Relaxed surfaces of ZrTa2N4 (Cmcm)

Miller indices refer to the conventional cell with roughly a = 3.1 Å, b = 10.1 Å, c = 10.3 Å. A slab's termination, or an adsorbate's site, needn't be the most stable one. Unless it was free, the lattice is the bulk crystal's, which may come from another functional.

A (023) slab (48 N, 24 Ta and 12 Zr atoms), relaxed in RPBE with the first 30 atoms held:
84
Lattice="6.103 0 0 1.5257 18.4364 0 0 0 23.5784" pbc="T T F"
N 1.526 1.276 10.359
N 4.577 1.276 10.359
N 3.051 3.869 10.633
N 6.103 3.869 10.633
N 1.526 6.623 10.863
N 4.577 6.623 10.863
N 1.526 9.599 11.243
N 4.577 9.599 11.243
Ta 3.051 1.935 11.711
Ta 6.103 1.935 11.711
Ta 3.051 11.094 11.671
Ta 6.103 11.094 11.671
Zr 3.051 7.981 11.787
Zr 6.103 7.981 11.787
N 1.526 12.593 11.789
N 4.577 12.593 11.789
Zr 3.051 17.205 11.791
Zr 6.103 17.205 11.791
Ta 1.526 4.814 11.868
Ta 4.577 4.814 11.868
Ta 3.051 14.092 11.908
Ta 6.103 14.092 11.908
N 1.526 15.586 12.336
N 4.577 15.586 12.336
N 3.051 0.126 12.716
N 6.103 0.126 12.716
N 1.526 2.88 12.945
N 4.577 2.88 12.945
N 3.051 5.473 13.219
N 6.103 5.473 13.219
N 1.526 15.243 7.793
N 3.054 18.102 7.949
N 6.1 18.102 7.949
N 3.053 2.477 8.099
N 6.101 2.485 8.079
N 3.048 5.522 8.426
N 6.106 5.526 8.424
Ta 6.103 0.729 8.834
N 3.052 8.414 8.76
N 6.101 8.416 8.766
Zr 1.526 13.404 8.838
Ta 2.985 16.297 8.802
Ta 6.169 16.296 8.804
Ta 3.052 0.713 8.866
Zr 1.528 3.769 8.893
Zr 4.574 3.775 8.891
Ta 1.526 6.856 8.905
Ta 4.577 6.871 8.918
N 2.982 11.413 9.039
N 6.167 11.406 9.053
Ta 1.528 9.92 9.212
Ta 4.571 9.884 9.241
Zr 4.576 12.84 9.595
N 3.033 14.398 9.908
N 6.12 14.397 9.908
N 1.526 17.055 10.114
N 4.577 17.057 10.134
N 4.578 8.129 13.444
N 1.525 8.13 13.464
N 3.035 10.789 13.671
N 6.122 10.787 13.67
Zr 4.578 12.346 13.984
Ta 4.583 15.301 14.337
Ta 1.524 15.266 14.366
N 2.987 13.779 14.526
N 6.172 13.773 14.539
Zr 3.054 2.974 14.687
Zr 6.101 2.98 14.686
Ta 1.526 6.02 14.744
Ta 4.577 6.036 14.713
Zr 1.525 11.781 14.741
Ta 1.526 18.329 14.673
Ta 4.577 18.315 14.661
Ta 2.985 8.889 14.775
Ta 6.169 8.889 14.776
N 3.054 16.77 14.813
N 6.103 16.772 14.818
N 1.522 1.223 15.155
N 4.581 1.227 15.152
N 1.528 4.264 15.499
N 4.576 4.272 15.48
N 3.054 7.084 15.629
N 6.101 7.083 15.629
N 1.526 9.942 15.785

A (023) slab with H added as an adsorbate (1 H, 48 N, 24 Ta and 12 Zr atoms), relaxed in RPBE with the first 51 atoms held:
85
Lattice="6.103 0 0 1.5257 18.4364 0 0 0 23.5784" pbc="T T F"
N 1.526 15.243 6.543
N 3.054 18.102 6.699
N 6.1 18.102 6.699
N 3.053 2.477 6.849
N 6.101 2.485 6.829
N 3.048 5.522 7.176
N 6.106 5.526 7.174
N 3.052 8.414 7.51
N 6.101 8.416 7.516
Ta 3.052 0.713 7.616
Ta 6.103 0.729 7.584
Zr 1.528 3.769 7.643
Zr 4.574 3.775 7.641
Zr 1.526 13.404 7.588
Ta 2.985 16.297 7.552
Ta 6.169 16.296 7.554
Ta 1.526 6.856 7.655
Ta 4.577 6.871 7.668
N 2.982 11.413 7.789
N 6.167 11.406 7.803
Ta 1.528 9.92 7.962
Ta 4.571 9.884 7.991
Zr 4.576 12.84 8.345
N 3.033 14.398 8.658
N 6.12 14.397 8.658
N 1.526 17.055 8.864
N 4.577 17.057 8.884
N 1.526 1.276 9.109
N 4.577 1.276 9.109
N 3.051 3.869 9.383
N 6.103 3.869 9.383
N 1.526 6.623 9.613
N 4.577 6.623 9.613
N 1.526 9.599 9.993
N 4.577 9.599 9.993
Ta 3.051 11.094 10.421
Ta 6.103 11.094 10.421
Ta 3.051 1.935 10.461
Ta 6.103 1.935 10.461
Zr 3.051 7.981 10.537
Zr 6.103 7.981 10.537
N 1.526 12.593 10.539
N 4.577 12.593 10.539
Zr 3.051 17.205 10.541
Zr 6.103 17.205 10.541
Ta 1.526 4.814 10.618
Ta 4.577 4.814 10.618
Ta 3.051 14.092 10.658
Ta 6.103 14.092 10.658
N 1.526 15.586 11.086
N 4.577 15.586 11.086
N 3.055 0.108 11.522
N 6.102 0.104 11.522
N 1.529 2.859 11.668
N 4.576 2.864 11.661
N 3.04 5.53 11.931
N 6.117 5.519 11.937
N 1.528 8.12 12.216
N 4.582 8.151 12.205
N 3.072 10.804 12.432
N 6.104 10.788 12.431
Zr 4.599 12.381 12.715
Ta 1.505 15.276 13.127
Ta 4.658 15.296 13.084
N 3.012 13.824 13.204
Zr 3.056 2.971 13.428
Zr 6.105 2.983 13.424
N 6.206 13.742 13.399
Ta 1.53 6.052 13.494
Ta 4.58 6.052 13.451
Ta 3.003 8.906 13.508
Ta 6.169 8.903 13.514
Zr 1.519 11.783 13.479
Ta 1.53 18.327 13.465
Ta 4.583 18.312 13.455
N 3.065 16.754 13.573
N 6.118 16.782 13.613
N 1.53 1.224 13.924
N 4.587 1.242 13.916
N 1.532 4.269 14.215
N 4.577 4.274 14.195
N 3.065 7.076 14.368
N 6.098 7.071 14.37
N 1.53 9.986 14.524
H 4.579 9.507 14.594

A (023) slab with H added as an adsorbate (1 H, 48 N, 24 Ta and 12 Zr atoms), relaxed in RPBE with the first 51 atoms held:
85
Lattice="6.103 0 0 1.5257 18.4364 0 0 0 23.5784" pbc="T T F"
N 1.526 15.243 6.543
N 3.054 18.102 6.699
N 6.1 18.102 6.699
N 3.053 2.477 6.849
N 6.101 2.485 6.829
N 3.048 5.522 7.176
N 6.106 5.526 7.174
N 3.052 8.414 7.51
N 6.101 8.416 7.516
Ta 3.052 0.713 7.616
Ta 6.103 0.729 7.584
Zr 1.528 3.769 7.643
Zr 4.574 3.775 7.641
Zr 1.526 13.404 7.588
Ta 2.985 16.297 7.552
Ta 6.169 16.296 7.554
Ta 1.526 6.856 7.655
Ta 4.577 6.871 7.668
N 2.982 11.413 7.789
N 6.167 11.406 7.803
Ta 1.528 9.92 7.962
Ta 4.571 9.884 7.991
Zr 4.576 12.84 8.345
N 3.033 14.398 8.658
N 6.12 14.397 8.658
N 1.526 17.055 8.864
N 4.577 17.057 8.884
N 1.526 1.276 9.109
N 4.577 1.276 9.109
N 3.051 3.869 9.383
N 6.103 3.869 9.383
N 1.526 6.623 9.613
N 4.577 6.623 9.613
N 1.526 9.599 9.993
N 4.577 9.599 9.993
Ta 3.051 11.094 10.421
Ta 6.103 11.094 10.421
Ta 3.051 1.935 10.461
Ta 6.103 1.935 10.461
Zr 3.051 7.981 10.537
Zr 6.103 7.981 10.537
N 1.526 12.593 10.539
N 4.577 12.593 10.539
Zr 3.051 17.205 10.541
Zr 6.103 17.205 10.541
Ta 1.526 4.814 10.618
Ta 4.577 4.814 10.618
Ta 3.051 14.092 10.658
Ta 6.103 14.092 10.658
N 1.526 15.586 11.086
N 4.577 15.586 11.086
N 3.055 0.096 11.522
N 6.1 0.091 11.52
N 1.527 2.864 11.694
N 4.577 2.885 11.703
N 3.039 5.578 11.919
N 6.119 5.568 11.923
N 4.582 8.119 12.205
N 1.53 8.164 12.221
N 3.049 10.781 12.414
N 6.133 10.774 12.418
Zr 4.598 12.337 12.74
Ta 1.505 15.246 13.124
Ta 4.654 15.26 13.087
N 3.005 13.787 13.205
Zr 3.031 2.882 13.42
Zr 6.13 2.89 13.421
Ta 1.53 6.007 13.447
Ta 4.58 6.21 13.372
N 6.203 13.713 13.409
Ta 2.977 8.94 13.532
Ta 6.192 8.936 13.532
Zr 1.522 11.827 13.481
Ta 1.527 18.297 13.453
Ta 4.583 18.283 13.45
N 3.066 16.727 13.591
N 6.111 16.754 13.605
N 1.529 1.216 13.92
N 4.583 1.218 13.949
N 1.531 4.253 14.212
N 4.577 4.293 14.238
N 3.069 7.106 14.37
N 6.094 7.103 14.371
N 1.532 9.988 14.548
H 4.575 4.415 15.26

A (023) slab (48 N, 24 Ta and 12 Zr atoms), relaxed in RPBE with the first 51 atoms held:
84
Lattice="6.103 0 0 1.5257 18.4364 0 0 0 23.5784" pbc="T T F"
N 1.526 15.243 6.543
N 3.054 18.102 6.699
N 6.1 18.102 6.699
N 3.053 2.477 6.849
N 6.101 2.485 6.829
N 3.048 5.522 7.176
N 6.106 5.526 7.174
N 3.052 8.414 7.51
N 6.101 8.416 7.516
Ta 3.052 0.713 7.616
Ta 6.103 0.729 7.584
Zr 1.528 3.769 7.643
Zr 4.574 3.775 7.641
Zr 1.526 13.404 7.588
Ta 2.985 16.297 7.552
Ta 6.169 16.296 7.554
Ta 1.526 6.856 7.655
Ta 4.577 6.871 7.668
N 2.982 11.413 7.789
N 6.167 11.406 7.803
Ta 1.528 9.92 7.962
Ta 4.571 9.884 7.991
Zr 4.576 12.84 8.345
N 3.033 14.398 8.658
N 6.12 14.397 8.658
N 1.526 17.055 8.864
N 4.577 17.057 8.884
N 1.526 1.276 9.109
N 4.577 1.276 9.109
N 3.051 3.869 9.383
N 6.103 3.869 9.383
N 1.526 6.623 9.613
N 4.577 6.623 9.613
N 1.526 9.599 9.993
N 4.577 9.599 9.993
Ta 3.051 11.094 10.421
Ta 6.103 11.094 10.421
Ta 3.051 1.935 10.461
Ta 6.103 1.935 10.461
Zr 3.051 7.981 10.537
Zr 6.103 7.981 10.537
N 1.526 12.593 10.539
N 4.577 12.593 10.539
Zr 3.051 17.205 10.541
Zr 6.103 17.205 10.541
Ta 1.526 4.814 10.618
Ta 4.577 4.814 10.618
Ta 3.051 14.092 10.658
Ta 6.103 14.092 10.658
N 1.526 15.586 11.086
N 4.577 15.586 11.086
N 3.051 0.105 11.523
N 6.103 0.101 11.523
N 1.527 2.859 11.672
N 4.575 2.863 11.668
N 3.034 5.546 11.931
N 6.12 5.532 11.937
N 1.524 8.143 12.219
N 4.578 8.142 12.199
N 3.03 10.792 12.422
N 6.122 10.793 12.421
Zr 4.575 12.347 12.735
Ta 1.531 15.265 13.121
Ta 4.562 15.301 13.092
N 2.979 13.766 13.297
N 6.165 13.784 13.263
Zr 3.052 2.958 13.433
Zr 6.1 2.973 13.426
Ta 4.576 6.054 13.437
Ta 1.526 6.04 13.487
Ta 2.985 8.899 13.527
Ta 6.169 8.899 13.527
Zr 1.528 11.785 13.494
Ta 1.524 18.321 13.466
Ta 4.578 18.302 13.453
N 3.05 16.759 13.605
N 6.1 16.754 13.597
N 1.521 1.226 13.925
N 4.58 1.229 13.922
N 1.527 4.268 14.217
N 4.572 4.279 14.189
N 3.056 7.09 14.379
N 6.097 7.089 14.377
N 1.525 9.951 14.54

A (023) slab with OH added as an adsorbate (1 H, 48 N, 1 O, 24 Ta and 12 Zr atoms), relaxed in RPBE with the first 51 atoms held:
86
Lattice="6.103 0 0 1.5257 18.4364 0 0 0 23.5784" pbc="T T F"
N 1.526 15.243 6.543
N 3.054 18.102 6.699
N 6.1 18.102 6.699
N 3.053 2.477 6.849
N 6.101 2.485 6.829
N 3.048 5.522 7.176
N 6.106 5.526 7.174
N 3.052 8.414 7.51
N 6.101 8.416 7.516
Ta 3.052 0.713 7.616
Ta 6.103 0.729 7.584
Zr 1.528 3.769 7.643
Zr 4.574 3.775 7.641
Zr 1.526 13.404 7.588
Ta 2.985 16.297 7.552
Ta 6.169 16.296 7.554
Ta 1.526 6.856 7.655
Ta 4.577 6.871 7.668
N 2.982 11.413 7.789
N 6.167 11.406 7.803
Ta 1.528 9.92 7.962
Ta 4.571 9.884 7.991
Zr 4.576 12.84 8.345
N 3.033 14.398 8.658
N 6.12 14.397 8.658
N 1.526 17.055 8.864
N 4.577 17.057 8.884
N 1.526 1.276 9.109
N 4.577 1.276 9.109
N 3.051 3.869 9.383
N 6.103 3.869 9.383
N 1.526 6.623 9.613
N 4.577 6.623 9.613
N 1.526 9.599 9.993
N 4.577 9.599 9.993
Ta 3.051 11.094 10.421
Ta 6.103 11.094 10.421
Ta 3.051 1.935 10.461
Ta 6.103 1.935 10.461
Zr 3.051 7.981 10.537
Zr 6.103 7.981 10.537
N 1.526 12.593 10.539
N 4.577 12.593 10.539
Zr 3.051 17.205 10.541
Zr 6.103 17.205 10.541
Ta 1.526 4.814 10.618
Ta 4.577 4.814 10.618
Ta 3.051 14.092 10.658
Ta 6.103 14.092 10.658
N 1.526 15.586 11.086
N 4.577 15.586 11.086
N 3.054 0.107 11.522
N 6.101 0.103 11.522
N 1.529 2.861 11.671
N 4.577 2.863 11.663
N 3.046 5.53 11.934
N 6.112 5.52 11.939
N 1.529 8.127 12.214
N 4.582 8.155 12.217
N 3.081 10.807 12.429
N 6.097 10.792 12.428
Zr 4.599 12.385 12.716
Ta 1.503 15.276 13.126
Ta 4.652 15.298 13.085
N 3.008 13.822 13.214
Zr 3.057 2.965 13.43
Zr 6.103 2.976 13.425
Zr 1.521 11.796 13.446
N 6.203 13.746 13.401
Ta 1.53 6.034 13.483
Ta 4.58 6.054 13.458
Ta 2.989 8.903 13.519
Ta 6.178 8.9 13.522
Ta 1.528 18.327 13.463
Ta 4.581 18.31 13.454
N 3.061 16.752 13.578
N 6.115 16.782 13.617
N 1.529 1.224 13.925
N 4.584 1.241 13.919
N 1.531 4.264 14.221
N 4.577 4.276 14.199
N 3.055 7.069 14.372
N 6.107 7.065 14.372
N 1.531 9.993 14.507
O 4.582 9.653 14.786
H 4.582 9.406 15.725

A (023) slab (48 N, 24 Ta and 12 Zr atoms), relaxed in RPBE with the first 51 atoms held:
84
Lattice="6.103 0 0 1.5257 18.4364 0 0 0 23.5784" pbc="T T F"
N 1.526 15.243 6.543
N 3.054 18.102 6.699
N 6.1 18.102 6.699
N 3.053 2.477 6.849
N 6.101 2.485 6.829
N 3.048 5.522 7.176
N 6.106 5.526 7.174
N 3.052 8.414 7.51
N 6.101 8.416 7.516
Ta 3.052 0.713 7.616
Ta 6.103 0.729 7.584
Zr 1.528 3.769 7.643
Zr 4.574 3.775 7.641
Zr 1.526 13.404 7.588
Ta 2.985 16.297 7.552
Ta 6.169 16.296 7.554
Ta 1.526 6.856 7.655
Ta 4.577 6.871 7.668
N 2.982 11.413 7.789
N 6.167 11.406 7.803
Ta 1.528 9.92 7.962
Ta 4.571 9.884 7.991
Zr 4.576 12.84 8.345
N 3.033 14.398 8.658
N 6.12 14.397 8.658
N 1.526 17.055 8.864
N 4.577 17.057 8.884
N 1.526 1.276 9.109
N 4.577 1.276 9.109
N 3.051 3.869 9.383
N 6.103 3.869 9.383
N 1.526 6.623 9.613
N 4.577 6.623 9.613
N 1.526 9.599 9.993
N 4.577 9.599 9.993
Ta 3.051 11.094 10.421
Ta 6.103 11.094 10.421
Ta 3.051 1.935 10.461
Ta 6.103 1.935 10.461
Zr 3.051 7.981 10.537
Zr 6.103 7.981 10.537
N 1.526 12.593 10.539
N 4.577 12.593 10.539
Zr 3.051 17.205 10.541
Zr 6.103 17.205 10.541
Ta 1.526 4.814 10.618
Ta 4.577 4.814 10.618
Ta 3.051 14.092 10.658
Ta 6.103 14.092 10.658
N 1.526 15.586 11.086
N 4.577 15.586 11.086
N 3.054 0.104 11.522
N 6.102 0.101 11.522
N 1.529 2.859 11.673
N 4.576 2.864 11.666
N 3.035 5.542 11.932
N 6.122 5.531 11.937
N 1.528 8.142 12.219
N 4.581 8.138 12.198
N 3.045 10.793 12.419
N 6.131 10.785 12.419
Zr 4.594 12.346 12.733
Ta 1.505 15.261 13.12
Ta 4.647 15.287 13.087
N 3.008 13.804 13.212
Zr 3.058 2.959 13.433
Zr 6.103 2.971 13.429
Ta 4.579 6.055 13.439
N 6.2 13.729 13.375
Ta 1.529 6.035 13.49
Ta 2.988 8.9 13.526
Ta 6.174 8.897 13.527
Zr 1.52 11.792 13.49
Ta 1.528 18.318 13.463
Ta 4.582 18.302 13.453
N 3.064 16.745 13.572
N 6.113 16.769 13.611
N 1.528 1.216 13.926
N 4.586 1.235 13.92
N 1.531 4.265 14.221
N 4.576 4.278 14.188
N 3.059 7.089 14.377
N 6.101 7.086 14.377
N 1.53 9.952 14.537

A (001) slab with N3Ta2 beyond the crystal's formula (11 N, 6 Ta and 2 Zr atoms), relaxed in r2SCAN:
19
Lattice="3.0276 0 0 1.5138 5.0368 0 0 0 27.6947" pbc="T T F"
N 3.028 2.676 7.616
Ta 1.514 1.469 8.206
N 3.028 0.094 8.713
Ta 3.028 3.806 9.31
N 1.514 2.298 9.988
Zr 3.028 1.235 11.327
N 3.028 4.642 11.28
N 1.514 2.28 12.651
Ta 3.028 3.745 13.058
N 0 0 13.847
Ta 1.514 1.291 14.637
N 3.028 2.757 15.044
N 1.514 0.394 16.415
Zr 1.514 3.802 16.367
N 3.027 2.738 17.706
Ta 1.513 1.231 18.385
N 1.513 4.943 18.981
Ta 3.027 3.567 19.488
N 1.513 2.361 20.079

A (001) slab (32 N, 16 Ta and 8 Zr atoms), relaxed in r2SCAN with the first 32 atoms held:
56
Lattice="3.0276 0 0 0 10.0736 0 0 0 35.5331" pbc="T T F"
Zr 0 1.252 12.633
N 0 4.662 12.633
Zr 1.514 6.289 12.633
N 1.514 9.699 12.633
N 1.514 2.278 13.986
N 0 7.315 13.986
Ta 0 3.744 14.464
Ta 1.514 8.781 14.464
N 0 0 15.2
N 1.514 5.037 15.2
Ta 1.514 1.293 15.936
Ta 0 6.329 15.936
N 0 2.758 16.414
N 1.514 7.795 16.414
N 1.514 0.374 17.767
Zr 1.514 3.784 17.767
N 0 5.411 17.767
Zr 0 8.821 17.767
N 0 2.758 19.119
N 1.514 7.795 19.119
Ta 1.514 1.293 19.597
Ta 0 6.329 19.597
N 0 0 20.333
N 1.514 5.037 20.333
Ta 0 3.744 21.07
Ta 1.514 8.781 21.07
N 1.514 2.278 21.547
N 0 7.315 21.547
Zr 0 1.252 22.9
N 0 4.662 22.9
Zr 1.514 6.289 22.9
N 1.514 9.699 22.9
N 1.514 0.439 7.558
Zr 0 9.151 8.033
N 1.514 7.6 8.521
N 0 2.776 8.966
Ta 1.514 1.501 9.179
Ta 0 6.524 9.556
N 0 0.087 9.996
N 1.514 5.133 10.154
Ta 0 3.776 10.746
Ta 1.514 8.723 10.696
N 1.514 2.346 11.305
N 0 7.336 11.391
N 1.514 2.299 24.142
N 0 7.383 24.228
Ta 0 3.686 24.837
Ta 1.514 8.812 24.787
N 0 0.096 25.379
N 1.514 5.124 25.537
Ta 1.514 1.487 25.977
Ta 0 6.538 26.355
N 1.514 7.812 26.567
N 0 2.563 27.012
Zr 1.514 4.114 27.5
N 0 5.476 27.975

A (001) slab with N beyond the crystal's formula (9 N, 4 Ta and 2 Zr atoms), relaxed in r2SCAN:
15
Lattice="3.0276 0 0 1.5138 5.0368 0 0 0 25.2666" pbc="T T F"
N 1.514 5.031 7.838
Ta 1.514 1.117 8.338
N 3.028 2.612 8.742
Zr 1.514 3.778 9.8
N 1.514 0.367 10.137
N 3.028 2.721 11.428
Ta 1.514 1.291 11.947
N 0 0 12.633
Ta 3.028 3.746 13.319
N 1.514 2.316 13.838
N 3.028 4.67 15.13
Zr 3.028 1.259 15.466
N 1.514 2.424 16.525
Ta 3.028 3.92 16.929
N 3.028 0.006 17.429
